Relaxed point defects in MgRb2Zn2Si2H10 (P-1)

Each is one defect in a periodic cell, named by the atoms that it adds and removes. Nearby atoms may have rearranged, and its site needn't be the most stable one. Unless it was free, the lattice is the bulk crystal's, which may come from another functional.

One Zn vacancy (H40Mg4Rb8Si8Zn7), relaxed in r2SCAN:
67
Lattice="-4.2832 -3.1198 9.6439 -5.7097 -9.6069 -0.0005 0.0155 -19.2116 0.0023" pbc="T T T"
Mg -5.707 -19.182 0.025
Mg -2.836 -14.404 0.012
Mg -2.844 -4.784 0.06
H -2.574 -22.199 0.904
H -4.102 -19.993 0.934
H -1.238 -5.63 0.89
H -4.341 -15.218 1.01
H -2.935 -12.648 0.989
H -5.641 -17.572 1.1
H -1.6 -15.16 1.093
H -1.482 -10.382 1.102
H -4.244 -10.343 1.054
H -1.363 -19.873 1.155
H -3.931 -24.674 1.329
Zn -2.768 -20.736 1.599
Zn -5.666 -15.979 1.586
Zn -2.85 -11.154 1.647
Rb -5.704 -22.726 2.104
Rb -2.806 -17.417 2.108
Rb -2.85 -7.836 2.116
Rb -5.71 -12.781 2.366
H -5.553 -26.932 2.933
H -6.784 -25.166 3.907
Si -3.009 -20.673 3.988
Si -5.838 -15.993 4.008
Si -3.008 -11.067 4.056
Si -5.868 -26.291 4.251
H -3.65 -19.359 4.367
H -4.043 -21.651 4.466
H -6.541 -17.237 4.489
H -6.807 -14.93 4.467
H -3.59 -9.733 4.474
H -4.05 -11.996 4.617
H -3.598 -5.155 4.814
H -6.704 -27.301 4.954
H -5.881 -20.052 4.984
H -3.179 -14.739 5.067
H -5.947 -10.429 5.1
H -3.059 -7.412 5.137
H -6.393 -22.315 5.171
H -3.267 -17.052 5.161
H -6.472 -12.658 5.261
Si -4.076 -6.382 5.533
Si -6.935 -20.952 5.556
Si -4.079 -15.845 5.564
Si -7.054 -11.306 5.607
Rb -4.293 -19.05 7.293
Rb -7.119 -14.364 7.437
Rb -4.296 -9.583 7.386
Rb -7.191 -23.931 7.557
Zn -4.314 -6.349 7.941
Zn -7.123 -20.685 7.957
Zn -4.302 -15.858 7.985
Zn -7.216 -11.071 8.013
H -7.202 -19.086 8.359
H -7.193 -9.48 8.445
H -5.703 -7.082 8.418
H -4.356 -4.74 8.374
H -8.495 -21.446 8.542
H -5.691 -16.61 8.482
H -4.337 -14.277 8.522
H -8.669 -16.645 8.565
H -8.678 -26.205 8.651
H -5.744 -21.338 8.73
H -5.87 -11.827 8.665
H -8.621 -11.724 8.699
Mg -4.292 -3.27 9.521
